Relaxed structures from a DFT study of an adlayer of Al(CH3) on Ru(10-15)

They can include metastable forms and reference structures, such as a clean host or a free molecule. Learned potentials proposed many of the starting structures, and made any amorphous part.

A slab (Al6C6H18Ru80), relaxed in rev-vdW-DF2 with the first 40 atoms held:
110
Lattice="12.5651 0 0 -1.1695 10.7792 0 0 0 25" pbc="T T F"
Ru 6.883 0.747 6
Ru 6.591 3.442 6
Ru 6.299 6.136 6
Ru 6.006 8.831 6
Ru 0.308 0.034 6.134
Ru 0.016 2.728 6.134
Ru -0.276 5.423 6.134
Ru -0.569 8.118 6.134
Ru 4.544 1.856 6.803
Ru 4.252 4.551 6.803
Ru 3.96 7.246 6.803
Ru 3.667 9.941 6.803
Ru 10.535 1.143 6.937
Ru 10.242 3.838 6.937
Ru 9.95 6.533 6.937
Ru 9.657 9.227 6.937
Ru 2.498 0.271 7.607
Ru 2.205 2.966 7.607
Ru 1.913 5.661 7.607
Ru 1.621 8.355 7.607
Ru 8.196 2.252 7.741
Ru 7.903 4.947 7.741
Ru 7.611 7.642 7.741
Ru 7.318 10.337 7.741
Ru 0.159 1.381 8.411
Ru -0.134 4.075 8.411
Ru -0.426 6.77 8.411
Ru -0.718 9.465 8.411
Ru 6.149 0.667 8.544
Ru 5.857 3.362 8.544
Ru 5.564 6.057 8.544
Ru 5.272 8.752 8.544
Ru 10.385 2.49 9.214
Ru 10.092 5.185 9.214
Ru 9.8 7.88 9.214
Ru 9.508 10.574 9.214
Ru 3.81 1.777 9.348
Ru 3.518 4.471 9.348
Ru 3.225 7.166 9.348
Ru 2.933 9.861 9.348
Ru 8.337 0.911 10.013
Ru 8.029 3.598 10.004
Ru 7.752 6.293 10.02
Ru 7.455 8.988 10.03
Ru 1.762 0.183 10.105
Ru 1.471 2.881 10.117
Ru 1.174 5.579 10.124
Ru 0.874 8.279 10.126
Ru 5.997 2.01 10.809
Ru 5.702 4.713 10.809
Ru 5.406 7.403 10.804
Ru 5.124 10.106 10.799
Ru 11.946 1.301 10.935
Ru 11.671 3.994 10.946
Ru 11.068 9.37 10.946
Ru 11.382 6.687 10.957
Ru 3.669 3.111 11.574
Ru 3.341 5.818 11.599
Ru 3.044 8.525 11.608
Ru 3.914 0.437 11.653
Ru 9.619 2.439 11.731
Ru 9.332 5.075 11.726
Ru 9.011 7.785 11.782
Ru 8.716 10.499 11.783
Ru 1.546 1.495 12.338
Ru 1.329 4.222 12.401
Ru 1.005 6.923 12.407
Ru 0.658 9.642 12.353
Ru 7.546 0.834 12.507
Ru 7.242 3.515 12.497
Ru 6.939 6.205 12.521
Ru 6.64 8.902 12.527
Ru 11.91 2.65 13.103
Ru 11.618 5.343 13.105
Ru 11.294 8.03 13.139
Ru 10.99 10.75 13.116
Ru 4.432 10.022 13.235
Ru 5.32 1.939 13.309
Ru 4.976 4.659 13.253
Ru 4.661 7.327 13.267
Al 9.877 1.313 14.023
Al 2.935 2.83 14
Al 9.356 6.227 14.018
Al 2.271 8.573 14.133
Al 9.07 9.156 14.054
Al 2.583 5.705 14.213
H 5.101 1.588 15.344
C 4.082 2.059 15.492
C 9.111 1.628 15.823
H 8.685 2.643 15.82
H 8.338 4.689 15.756
C 8.585 5.76 15.785
H 3.498 1.247 15.951
H 7.662 6.318 15.996
C 1.986 9.116 16.02
C 8.525 9.105 15.967
H 1.333 10.001 16.032
H 8.307 0.918 16.06
H 7.436 9 16.086
H 4.252 2.866 16.219
C 2.355 5.575 16.195
H 1.322 5.865 16.45
H 9.015 8.262 16.472
H 2.925 9.351 16.545
H 8.845 10.027 16.469
H 9.878 1.576 16.611
H 2.513 4.551 16.568
H 9.302 5.932 16.603
H 1.475 8.308 16.566
H 3.049 6.24 16.731

A slab (Al10C10H30Ru80), relaxed in rev-vdW-DF2 with the first 40 atoms held:
130
Lattice="12.5651 0 0 -1.1695 10.7792 0 0 0 25" pbc="T T F"
Ru 6.883 0.747 6
Ru 6.591 3.442 6
Ru 6.299 6.136 6
Ru 6.006 8.831 6
Ru 0.308 0.034 6.134
Ru 0.016 2.728 6.134
Ru -0.276 5.423 6.134
Ru -0.569 8.118 6.134
Ru 4.544 1.856 6.803
Ru 4.252 4.551 6.803
Ru 3.96 7.246 6.803
Ru 3.667 9.941 6.803
Ru 10.535 1.143 6.937
Ru 10.242 3.838 6.937
Ru 9.95 6.533 6.937
Ru 9.657 9.227 6.937
Ru 2.498 0.271 7.607
Ru 2.205 2.966 7.607
Ru 1.913 5.661 7.607
Ru 1.621 8.355 7.607
Ru 8.196 2.252 7.741
Ru 7.903 4.947 7.741
Ru 7.611 7.642 7.741
Ru 7.318 10.337 7.741
Ru 0.159 1.381 8.411
Ru -0.134 4.075 8.411
Ru -0.426 6.77 8.411
Ru -0.718 9.465 8.411
Ru 6.149 0.667 8.544
Ru 5.857 3.362 8.544
Ru 5.564 6.057 8.544
Ru 5.272 8.752 8.544
Ru 10.385 2.49 9.214
Ru 10.092 5.185 9.214
Ru 9.8 7.88 9.214
Ru 9.508 10.574 9.214
Ru 3.81 1.777 9.348
Ru 3.518 4.471 9.348
Ru 3.225 7.166 9.348
Ru 2.933 9.861 9.348
Ru 8.332 0.902 10.011
Ru 8.044 3.6 9.997
Ru 7.744 6.289 10.018
Ru 7.46 8.992 10.012
Ru 1.466 2.879 10.145
Ru 1.178 5.581 10.143
Ru 0.881 8.284 10.149
Ru 1.748 0.192 10.162
Ru 5.999 1.996 10.801
Ru 5.702 4.728 10.806
Ru 5.42 7.391 10.805
Ru 5.125 10.112 10.798
Ru 11.956 1.292 10.937
Ru 11.679 3.993 10.916
Ru 11.359 6.693 10.88
Ru 11.08 9.383 10.939
Ru 3.666 3.124 11.548
Ru 3.081 8.518 11.537
Ru 3.911 0.425 11.607
Ru 3.328 5.811 11.611
Ru 9.601 2.42 11.704
Ru 9.323 5.081 11.709
Ru 9 7.781 11.759
Ru 8.713 10.501 11.768
Ru 1.291 4.258 12.396
Ru 0.96 6.895 12.405
Ru 7.587 0.827 12.498
Ru 1.568 1.529 12.488
Ru 7.245 3.515 12.518
Ru 6.995 6.204 12.502
Ru 0.683 9.626 12.488
Ru 6.64 8.895 12.596
Ru 11.591 5.368 13.102
Ru 11.216 7.962 13.117
Ru 11.809 2.706 13.167
Ru 10.936 10.729 13.213
Ru 5.294 1.95 13.275
Ru 4.977 4.625 13.301
Ru 4.67 7.309 13.294
Ru 4.397 10.021 13.268
Al 2.993 3.057 13.949
Al 2.395 8.418 13.935
Al 9.906 1.31 14.062
Al 9.394 6.237 14.058
Al 9.132 9.154 14.112
Al 3.37 0.365 14.273
Al 2.631 5.734 14.274
C 6.344 3.406 14.63
C 5.708 8.804 14.642
H 7.45 3.543 14.704
Al -0.366 9.339 14.925
Al 0.428 1.501 14.972
H 5.312 7.845 15.137
H 6.721 8.914 15.055
H 5.12 9.656 15.133
H 6.107 2.482 15.226
Al 11.421 4.06 15.185
H 5.888 4.271 15.198
C 8.495 5.837 15.8
H 7.437 6.142 15.797
C 9.05 1.554 15.855
H 8.12 0.979 15.986
H 8.796 2.616 16.008
H 8.525 4.758 16.015
C 8.688 9.084 16.068
C 2.286 5.642 16.249
C 3.612 0.43 16.283
H 4.689 0.237 16.422
H 8.085 8.228 16.392
H 8.19 9.994 16.422
H 1.299 6.057 16.508
H 2.331 4.612 16.641
H 9.001 6.348 16.632
H 9.654 9.016 16.599
H 9.746 1.269 16.661
H 3.402 1.426 16.704
H 3.053 6.225 16.787
C -0.096 8.694 16.779
C 0.65 1.654 16.939
H -0.678 7.763 16.879
H 1.891 10.468 16.877
H 0.951 8.452 17.017
C 11.297 4.428 17.117
H 1.202 2.554 17.249
H 10.99 5.471 17.282
H 1.161 0.786 17.372
H 12.209 1.711 17.386
H -0.462 9.406 17.533
H 10.565 3.772 17.615
H -0.292 4.279 17.6

A slab (Al10C10H30Ru80), relaxed in rev-vdW-DF2 with the first 40 atoms held:
130
Lattice="12.5651 0 0 -1.1695 10.7792 0 0 0 25" pbc="T T F"
Ru 6.883 0.747 6
Ru 6.591 3.442 6
Ru 6.299 6.136 6
Ru 6.006 8.831 6
Ru 0.308 0.034 6.134
Ru 0.016 2.728 6.134
Ru -0.276 5.423 6.134
Ru -0.569 8.118 6.134
Ru 4.544 1.856 6.803
Ru 4.252 4.551 6.803
Ru 3.96 7.246 6.803
Ru 3.667 9.941 6.803
Ru 10.535 1.143 6.937
Ru 10.242 3.838 6.937
Ru 9.95 6.533 6.937
Ru 9.657 9.227 6.937
Ru 2.498 0.271 7.607
Ru 2.205 2.966 7.607
Ru 1.913 5.661 7.607
Ru 1.621 8.355 7.607
Ru 8.196 2.252 7.741
Ru 7.903 4.947 7.741
Ru 7.611 7.642 7.741
Ru 7.318 10.337 7.741
Ru 0.159 1.381 8.411
Ru -0.134 4.075 8.411
Ru -0.426 6.77 8.411
Ru -0.718 9.465 8.411
Ru 6.149 0.667 8.544
Ru 5.857 3.362 8.544
Ru 5.564 6.057 8.544
Ru 5.272 8.752 8.544
Ru 10.385 2.49 9.214
Ru 10.092 5.185 9.214
Ru 9.8 7.88 9.214
Ru 9.508 10.574 9.214
Ru 3.81 1.777 9.348
Ru 3.518 4.471 9.348
Ru 3.225 7.166 9.348
Ru 2.933 9.861 9.348
Ru 8.326 0.908 10.016
Ru 8.036 3.599 10.002
Ru 7.742 6.292 10.012
Ru 7.458 8.985 10.02
Ru 1.17 5.591 10.147
Ru 1.758 0.182 10.151
Ru 1.474 2.885 10.155
Ru 0.876 8.273 10.182
Ru 5.992 2.02 10.805
Ru 5.701 4.704 10.803
Ru 5.409 7.407 10.797
Ru 5.119 10.095 10.798
Ru 11.949 1.288 10.884
Ru 11.678 3.992 10.919
Ru 11.374 6.695 10.942
Ru 11.081 9.379 10.944
Ru 3.973 0.427 11.535
Ru 3.385 5.821 11.537
Ru 3.639 3.124 11.603
Ru 3.061 8.515 11.606
Ru 9.606 2.434 11.708
Ru 9.307 5.077 11.708
Ru 9.001 7.782 11.771
Ru 8.701 10.494 11.761
Ru 1.547 1.551 12.417
Ru 1.296 4.211 12.404
Ru 7.568 0.838 12.495
Ru 7.247 3.514 12.491
Ru 6.989 6.198 12.495
Ru 0.988 6.92 12.513
Ru 6.655 8.905 12.516
Ru 0.69 9.618 12.518
Ru 12.061 0.016 13.125
Ru 11.884 2.631 13.107
Ru 11.521 5.276 13.171
Ru 11.212 8.035 13.228
Ru 5.263 1.954 13.323
Ru 4.984 4.616 13.326
Ru 4.721 7.322 13.306
Ru 4.426 10.035 13.306
Al 3.294 0.379 13.932
Al 2.723 5.74 13.94
Al 9.891 1.319 14.044
Al 9.34 6.222 14.058
Al 9.049 9.169 14.089
Al 2.882 3.045 14.233
Al 2.469 8.451 14.238
Al -0.45 9.657 14.948
Al -0.158 6.698 14.981
C 5.242 0.589 15.167
Al 11.342 3.867 15.177
C 4.714 5.945 15.165
H 5.263 6.917 15.331
H 4.832 10.554 15.339
H 5.792 1.547 15.375
H 5.476 5.146 15.371
C 8.808 1.534 15.709
H 8.327 2.526 15.695
H 8.012 0.778 15.755
H 8.224 4.713 15.814
C 8.48 5.786 15.808
H 4.495 0.481 15.975
H 3.966 5.875 15.974
H 7.552 6.35 15.978
H 7.271 9.004 16.03
C 8.365 9.116 15.965
C 2.576 3.062 16.223
C 2.669 8.478 16.259
H 3.709 8.795 16.44
H 1.635 2.542 16.464
H 8.829 8.274 16.497
H 8.646 10.036 16.495
H 9.402 1.446 16.63
H 2.499 4.082 16.638
H 9.151 5.986 16.661
H 2.548 7.488 16.722
H 3.395 2.561 16.769
H 2.008 9.167 16.803
C -0.373 10.317 16.813
C 0.078 6.571 16.95
H 1.671 0.174 17.022
H 12.464 0.162 16.956
C 11.278 3.451 17.102
H 11.354 2.363 17.244
H 0.795 5.792 17.254
H 11.665 6.308 17.385
H 0.399 7.517 17.401
H 10.338 3.792 17.563
H 12.113 3.922 17.638
H -0.4 9.513 17.562

A slab (Al10C10H30Ru80), relaxed in rev-vdW-DF2 with the first 40 atoms held:
130
Lattice="12.5651 0 0 -1.1695 10.7792 0 0 0 25" pbc="T T F"
Ru 6.883 0.747 6
Ru 6.591 3.442 6
Ru 6.299 6.136 6
Ru 6.006 8.831 6
Ru 0.308 0.034 6.134
Ru 0.016 2.728 6.134
Ru -0.276 5.423 6.134
Ru -0.569 8.118 6.134
Ru 4.544 1.856 6.803
Ru 4.252 4.551 6.803
Ru 3.96 7.246 6.803
Ru 3.667 9.941 6.803
Ru 10.535 1.143 6.937
Ru 10.242 3.838 6.937
Ru 9.95 6.533 6.937
Ru 9.657 9.227 6.937
Ru 2.498 0.271 7.607
Ru 2.205 2.966 7.607
Ru 1.913 5.661 7.607
Ru 1.621 8.355 7.607
Ru 8.196 2.252 7.741
Ru 7.903 4.947 7.741
Ru 7.611 7.642 7.741
Ru 7.318 10.337 7.741
Ru 0.159 1.381 8.411
Ru -0.134 4.075 8.411
Ru -0.426 6.77 8.411
Ru -0.718 9.465 8.411
Ru 6.149 0.667 8.544
Ru 5.857 3.362 8.544
Ru 5.564 6.057 8.544
Ru 5.272 8.752 8.544
Ru 10.385 2.49 9.214
Ru 10.092 5.185 9.214
Ru 9.8 7.88 9.214
Ru 9.508 10.574 9.214
Ru 3.81 1.777 9.348
Ru 3.518 4.471 9.348
Ru 3.225 7.166 9.348
Ru 2.933 9.861 9.348
Ru 8.334 0.903 10.015
Ru 8.028 3.6 10.011
Ru 7.747 6.293 10.018
Ru 7.444 8.989 10.01
Ru 1.467 2.879 10.146
Ru 0.881 8.282 10.146
Ru 1.757 0.191 10.177
Ru 1.183 5.583 10.156
Ru 5.996 2.017 10.799
Ru 5.701 4.707 10.802
Ru 5.408 7.406 10.805
Ru 5.118 10.097 10.799
Ru 11.961 1.297 10.933
Ru 11.663 3.991 10.909
Ru 11.374 6.686 10.906
Ru 11.082 9.378 10.941
Ru 3.677 3.122 11.538
Ru 3.091 8.518 11.538
Ru 3.944 0.429 11.6
Ru 3.349 5.817 11.597
Ru 9.586 2.415 11.745
Ru 9.303 5.088 11.75
Ru 8.994 7.804 11.746
Ru 8.717 10.48 11.75
Ru 1.258 4.245 12.418
Ru 0.986 6.91 12.417
Ru 7.515 0.818 12.507
Ru 1.596 1.536 12.506
Ru 7.287 3.522 12.502
Ru 6.916 6.204 12.515
Ru 6.697 8.903 12.502
Ru 0.707 9.616 12.506
Ru 11.831 2.684 13.116
Ru 11.572 5.358 13.102
Ru 11.236 7.974 13.122
Ru 10.966 10.734 13.222
Ru 5.289 1.956 13.306
Ru 4.96 4.634 13.321
Ru 4.67 7.319 13.326
Ru 4.417 10.009 13.303
Al 2.99 3.074 13.945
Al 2.418 8.426 13.946
Al 9.919 1.086 13.998
Al 9.301 6.459 13.997
Al 9.754 3.792 14.119
Al 9.134 9.167 14.117
Al 3.345 0.369 14.239
Al 2.578 5.733 14.234
Al 0.416 1.537 14.982
Al -0.374 9.335 14.953
C 4.965 3.286 15.177
C 4.371 8.643 15.183
H 5.717 2.469 15.359
H 5.511 4.245 15.383
H 7.416 5.315 15.421
H 7.199 7.083 15.445
H 5.103 7.818 15.396
H 4.941 9.597 15.352
H 8.004 0.128 15.495
C 8.61 1.043 15.536
H 7.928 1.903 15.502
C 7.942 6.276 15.485
H 4.213 3.188 15.981
H 3.614 8.595 15.989
C 9.678 3.868 16.124
C 8.812 9.133 16.101
C 2.241 5.68 16.216
C 3.502 0.425 16.265
H 10.181 4.793 16.448
H 1.152 5.689 16.386
H 7.766 9.062 16.43
H 4.586 0.368 16.462
H 9.136 1.062 16.503
H 10.276 3.026 16.5
H 8.448 6.324 16.461
H 9.362 8.285 16.533
H 9.243 10.052 16.525
H 8.684 3.825 16.589
H 3.141 1.364 16.709
H 2.646 4.775 16.698
H 2.678 6.54 16.751
C -0.131 8.782 16.839
H 1.848 10.388 16.816
C 0.499 1.954 16.912
H -0.861 7.978 17.031
H 0.901 2.963 17.096
H 0.867 8.37 17.052
H 12.028 1.944 17.29
H 1.077 1.232 17.503
H -0.329 9.598 17.551

A slab (Al10C10H30Ru80), relaxed in rev-vdW-DF2 with the first 40 atoms held:
130
Lattice="12.5651 0 0 -1.1695 10.7792 0 0 0 25" pbc="T T F"
Ru 6.883 0.747 6
Ru 6.591 3.442 6
Ru 6.299 6.136 6
Ru 6.006 8.831 6
Ru 0.308 0.034 6.134
Ru 0.016 2.728 6.134
Ru -0.276 5.423 6.134
Ru -0.569 8.118 6.134
Ru 4.544 1.856 6.803
Ru 4.252 4.551 6.803
Ru 3.96 7.246 6.803
Ru 3.667 9.941 6.803
Ru 10.535 1.143 6.937
Ru 10.242 3.838 6.937
Ru 9.95 6.533 6.937
Ru 9.657 9.227 6.937
Ru 2.498 0.271 7.607
Ru 2.205 2.966 7.607
Ru 1.913 5.661 7.607
Ru 1.621 8.355 7.607
Ru 8.196 2.252 7.741
Ru 7.903 4.947 7.741
Ru 7.611 7.642 7.741
Ru 7.318 10.337 7.741
Ru 0.159 1.381 8.411
Ru -0.134 4.075 8.411
Ru -0.426 6.77 8.411
Ru -0.718 9.465 8.411
Ru 6.149 0.667 8.544
Ru 5.857 3.362 8.544
Ru 5.564 6.057 8.544
Ru 5.272 8.752 8.544
Ru 10.385 2.49 9.214
Ru 10.092 5.185 9.214
Ru 9.8 7.88 9.214
Ru 9.508 10.574 9.214
Ru 3.81 1.777 9.348
Ru 3.518 4.471 9.348
Ru 3.225 7.166 9.348
Ru 2.933 9.861 9.348
Ru 8.331 0.904 10.018
Ru 8.036 3.596 10.013
Ru 7.746 6.296 10.02
Ru 7.45 8.987 10.015
Ru 1.758 0.199 10.144
Ru 1.174 5.575 10.142
Ru 1.466 2.884 10.176
Ru 0.891 8.277 10.153
Ru 5.996 2.022 10.802
Ru 5.707 4.7 10.804
Ru 5.409 7.414 10.807
Ru 5.12 10.089 10.805
Ru 11.957 1.297 10.932
Ru 11.668 3.996 10.938
Ru 11.371 6.687 10.906
Ru 11.08 9.38 10.907
Ru 3.969 0.434 11.535
Ru 3.384 5.818 11.536
Ru 3.651 3.122 11.6
Ru 3.056 8.511 11.597
Ru 9.291 5.085 11.747
Ru 9.591 2.413 11.754
Ru 9.008 7.808 11.755
Ru 8.708 10.474 11.753
Ru 0.984 6.936 12.411
Ru 0.682 9.601 12.414
Ru 7.548 0.814 12.497
Ru 1.596 1.536 12.505
Ru 7.247 3.513 12.518
Ru 1.295 4.234 12.501
Ru 6.957 6.212 12.502
Ru 6.658 8.902 12.521
Ru 11.522 5.4 13.12
Ru 11.291 8.03 13.1
Ru 10.97 10.697 13.111
Ru 11.849 2.649 13.218
Ru 5.291 1.93 13.305
Ru 4.993 4.636 13.304
Ru 4.663 7.338 13.323
Ru 4.381 9.999 13.322
Al 3.289 0.331 13.938
Al 2.698 5.763 13.94
Al 9.937 1.068 14.002
Al 9.323 6.47 14.001
Al 9.731 3.788 14.117
Al 9.199 9.171 14.129
Al 3.034 3.047 14.234
Al 2.255 8.425 14.229
Al 0.181 4.276 14.95
Al 0.433 1.284 14.985
C 5.194 0.535 15.162
C 4.557 5.96 15.177
H 5.742 1.502 15.347
H 5.317 5.152 15.361
H 5.093 6.924 15.397
H 7.266 7.186 15.447
H 4.779 10.508 15.374
H 7.447 5.409 15.479
C 7.989 6.362 15.508
H 7.024 10.632 15.534
C 8.692 0.831 15.566
H 7.923 1.615 15.555
H 4.445 0.461 15.973
H 3.807 5.848 15.984
C 9.424 3.754 16.103
C 9.158 9.078 16.133
C 1.92 8.415 16.211
C 3.205 3.021 16.26
H 8.39 3.607 16.442
H 0.877 8.105 16.384
H 9.847 8.278 16.445
H 9.235 0.905 16.521
H 10.042 2.946 16.522
H 4.246 3.325 16.459
H 9.791 4.699 16.529
H 8.504 6.432 16.477
H 9.574 10.025 16.501
H 8.183 8.914 16.61
H 3.071 2.021 16.697
H 2.051 9.405 16.677
H 2.545 3.698 16.817
C 0.302 4.881 16.831
H 2.58 7.722 16.759
C 0.579 0.91 16.92
H -0.57 5.53 17.013
H 1.2 5.479 17.047
H -0.062 10.742 17.113
H 12.116 0.792 17.303
H 1.06 1.706 17.502
H 0.261 4.047 17.549

A slab (Al12C12H36Ru80), relaxed in rev-vdW-DF2 with the first 40 atoms held:
140
Lattice="12.5651 0 0 -1.1695 10.7792 0 0 0 25" pbc="T T F"
Ru 6.883 0.747 6
Ru 6.591 3.442 6
Ru 6.299 6.136 6
Ru 6.006 8.831 6
Ru 0.308 0.034 6.134
Ru 0.016 2.728 6.134
Ru -0.276 5.423 6.134
Ru -0.569 8.118 6.134
Ru 4.544 1.856 6.803
Ru 4.252 4.551 6.803
Ru 3.96 7.246 6.803
Ru 3.667 9.941 6.803
Ru 10.535 1.143 6.937
Ru 10.242 3.838 6.937
Ru 9.95 6.533 6.937
Ru 9.657 9.227 6.937
Ru 2.498 0.271 7.607
Ru 2.205 2.966 7.607
Ru 1.913 5.661 7.607
Ru 1.621 8.355 7.607
Ru 8.196 2.252 7.741
Ru 7.903 4.947 7.741
Ru 7.611 7.642 7.741
Ru 7.318 10.337 7.741
Ru 0.159 1.381 8.411
Ru -0.134 4.075 8.411
Ru -0.426 6.77 8.411
Ru -0.718 9.465 8.411
Ru 6.149 0.667 8.544
Ru 5.857 3.362 8.544
Ru 5.564 6.057 8.544
Ru 5.272 8.752 8.544
Ru 10.385 2.49 9.214
Ru 10.092 5.185 9.214
Ru 9.8 7.88 9.214
Ru 9.508 10.574 9.214
Ru 3.81 1.777 9.348
Ru 3.518 4.471 9.348
Ru 3.225 7.166 9.348
Ru 2.933 9.861 9.348
Ru 8.332 0.904 10.012
Ru 8.033 3.597 10.002
Ru 7.748 6.294 10.012
Ru 7.449 8.987 10.002
Ru 1.754 0.193 10.161
Ru 1.465 2.883 10.172
Ru 1.169 5.583 10.161
Ru 0.88 8.273 10.172
Ru 5.994 2.021 10.791
Ru 5.706 4.695 10.792
Ru 5.409 7.41 10.791
Ru 5.121 10.085 10.792
Ru 11.962 1.306 10.938
Ru 11.377 6.695 10.938
Ru 11.666 4.001 10.955
Ru 11.081 9.39 10.955
Ru 3.967 0.423 11.533
Ru 3.382 5.813 11.533
Ru 3.644 3.113 11.595
Ru 3.059 8.503 11.596
Ru 9.591 2.426 11.728
Ru 9.299 5.08 11.728
Ru 9.006 7.816 11.727
Ru 8.714 10.47 11.728
Ru 1.592 1.551 12.449
Ru 1.008 6.941 12.449
Ru 7.533 0.811 12.482
Ru 7.246 3.507 12.502
Ru 1.294 4.216 12.495
Ru 6.948 6.2 12.482
Ru 6.661 8.896 12.502
Ru 0.71 9.606 12.495
Ru 11.828 2.647 13.219
Ru 11.513 5.382 13.211
Ru 11.243 8.036 13.219
Ru 10.928 10.772 13.212
Ru 5.29 1.91 13.291
Ru 4.994 4.601 13.293
Ru 4.705 7.3 13.291
Ru 4.409 9.99 13.293
Al 3.307 0.339 13.938
Al 9.779 1.076 13.914
Al 2.722 5.729 13.938
Al 9.193 6.465 13.914
Al 9.723 3.796 14.127
Al 9.138 9.186 14.126
Al 3.039 3.016 14.235
Al 2.454 8.406 14.235
Al 0.292 4.189 14.927
Al -0.293 9.577 14.928
C 5.184 0.472 15.149
C 4.596 5.859 15.15
Al 12.214 1.379 15.294
H 5.32 5.019 15.343
Al 11.626 6.768 15.295
H 4.739 10.411 15.342
H 7.943 0.019 15.419
H 5.76 1.41 15.355
H 7.799 1.798 15.441
H 7.357 5.406 15.416
H 5.173 6.797 15.355
H 7.212 7.185 15.438
C 8.502 0.959 15.47
C 7.915 6.346 15.469
H 4.433 0.397 15.959
H 3.845 5.785 15.961
C 9.267 3.772 16.079
C 8.679 9.16 16.077
C 3.308 2.896 16.245
C 2.726 8.288 16.245
H 8.201 3.722 16.334
H 7.612 9.11 16.33
H 9.024 0.985 16.438
H 4.366 2.641 16.403
H 8.435 6.373 16.437
H 3.786 8.039 16.4
H 9.759 2.911 16.542
H 9.683 4.676 16.54
H 9.169 8.298 16.541
H 9.094 10.064 16.54
H 2.698 2.135 16.759
H 3.135 3.848 16.763
H 2.122 7.523 16.76
H 2.549 9.239 16.763
C 0.666 4.439 16.871
C 0.081 9.822 16.872
H 1.302 5.314 17.085
H 0.718 10.696 17.088
C 11.949 1.526 17.256
H 1.15 3.562 17.311
C 11.358 6.916 17.257
H 0.564 8.945 17.311
H -0.285 4.585 17.398
H -0.87 9.968 17.399
H 11.444 2.467 17.509
H 10.852 7.856 17.508
H 11.325 0.697 17.625
H 10.735 6.087 17.626
H 0.328 1.497 17.817
H -0.263 6.888 17.818

A slab (Al12C12H36Ru80), relaxed in rev-vdW-DF2 with the first 40 atoms held:
140
Lattice="12.5651 0 0 -1.1695 10.7792 0 0 0 25" pbc="T T F"
Ru 6.883 0.747 6
Ru 6.591 3.442 6
Ru 6.299 6.136 6
Ru 6.006 8.831 6
Ru 0.308 0.034 6.134
Ru 0.016 2.728 6.134
Ru -0.276 5.423 6.134
Ru -0.569 8.118 6.134
Ru 4.544 1.856 6.803
Ru 4.252 4.551 6.803
Ru 3.96 7.246 6.803
Ru 3.667 9.941 6.803
Ru 10.535 1.143 6.937
Ru 10.242 3.838 6.937
Ru 9.95 6.533 6.937
Ru 9.657 9.227 6.937
Ru 2.498 0.271 7.607
Ru 2.205 2.966 7.607
Ru 1.913 5.661 7.607
Ru 1.621 8.355 7.607
Ru 8.196 2.252 7.741
Ru 7.903 4.947 7.741
Ru 7.611 7.642 7.741
Ru 7.318 10.337 7.741
Ru 0.159 1.381 8.411
Ru -0.134 4.075 8.411
Ru -0.426 6.77 8.411
Ru -0.718 9.465 8.411
Ru 6.149 0.667 8.544
Ru 5.857 3.362 8.544
Ru 5.564 6.057 8.544
Ru 5.272 8.752 8.544
Ru 10.385 2.49 9.214
Ru 10.092 5.185 9.214
Ru 9.8 7.88 9.214
Ru 9.508 10.574 9.214
Ru 3.81 1.777 9.348
Ru 3.518 4.471 9.348
Ru 3.225 7.166 9.348
Ru 2.933 9.861 9.348
Ru 8.332 0.904 10.013
Ru 8.022 3.598 9.993
Ru 7.743 6.293 10.006
Ru 7.437 8.984 9.995
Ru 1.754 0.192 10.161
Ru 1.466 2.886 10.172
Ru 1.17 5.584 10.159
Ru 0.882 8.271 10.171
Ru 5.999 2.013 10.81
Ru 5.704 4.693 10.79
Ru 5.407 7.412 10.791
Ru 5.125 10.091 10.812
Ru 11.965 1.305 10.942
Ru 11.377 6.694 10.941
Ru 11.669 4.003 10.953
Ru 11.084 9.388 10.954
Ru 3.968 0.422 11.533
Ru 3.379 5.812 11.531
Ru 3.643 3.109 11.599
Ru 3.056 8.507 11.599
Ru 9.604 2.457 11.679
Ru 9.29 5.081 11.727
Ru 8.998 7.812 11.728
Ru 8.734 10.444 11.679
Ru 1.589 1.555 12.449
Ru 1.002 6.937 12.446
Ru 7.239 3.522 12.498
Ru 1.292 4.219 12.497
Ru 6.945 6.202 12.476
Ru 6.657 8.882 12.502
Ru 0.705 9.595 12.499
Ru 7.567 0.817 12.594
Ru 11.835 2.656 13.224
Ru 11.497 5.38 13.22
Ru 11.229 8.03 13.229
Ru 10.938 10.762 13.218
Ru 5.26 1.91 13.298
Ru 4.993 4.604 13.293
Ru 4.702 7.299 13.292
Ru 4.379 9.984 13.306
Al 9.853 1.082 13.723
Al 3.271 0.337 13.935
Al 2.725 5.728 13.938
Al 9.164 6.46 13.925
Al 9.721 3.789 14.122
Al 9.132 9.189 14.115
Al 3.029 3.025 14.238
Al 2.438 8.391 14.235
C 8.065 0.908 14.835
Al 0.29 4.208 14.934
Al -0.302 9.551 14.94
C 4.645 5.872 15.143
C 5.041 0.435 15.201
H 7.488 1.775 15.163
H 6.48 10.742 15.186
Al 12.228 1.379 15.285
H 5.384 5.042 15.329
H 5.218 6.816 15.339
Al 11.559 6.754 15.313
H 5.593 1.373 15.434
H 4.567 10.359 15.413
H 8.975 0.992 15.491
H 7.466 5.416 15.572
C 8.025 6.358 15.585
H 7.304 7.183 15.574
H 4.263 0.357 15.986
C 9.134 3.558 16.036
H 3.899 5.793 15.956
C 8.509 9.331 16.026
H 8.05 3.563 16.211
C 2.679 8.246 16.248
H 7.434 9.181 16.197
C 3.281 2.931 16.253
H 4.341 2.69 16.423
H 3.734 7.987 16.419
H 9.538 2.636 16.474
H 8.59 6.408 16.526
H 8.786 10.302 16.462
H 9.563 4.392 16.611
H 9.038 8.565 16.606
H 2.062 7.474 16.739
H 2.676 2.169 16.773
H 3.095 3.887 16.758
H 2.496 9.186 16.783
C 0.629 4.46 16.887
C 0.033 9.784 16.895
H 1.245 5.345 17.112
H 0.665 10.656 17.131
C 11.919 1.528 17.241
H 1.121 3.592 17.334
C 11.232 6.886 17.267
H 0.504 8.904 17.341
H -0.333 4.589 17.4
H -0.93 9.931 17.4
H 11.398 2.466 17.473
H 10.673 7.803 17.498
H 11.296 0.695 17.602
H 10.637 6.029 17.616
H 0.285 1.511 17.825
H -0.408 6.906 17.859
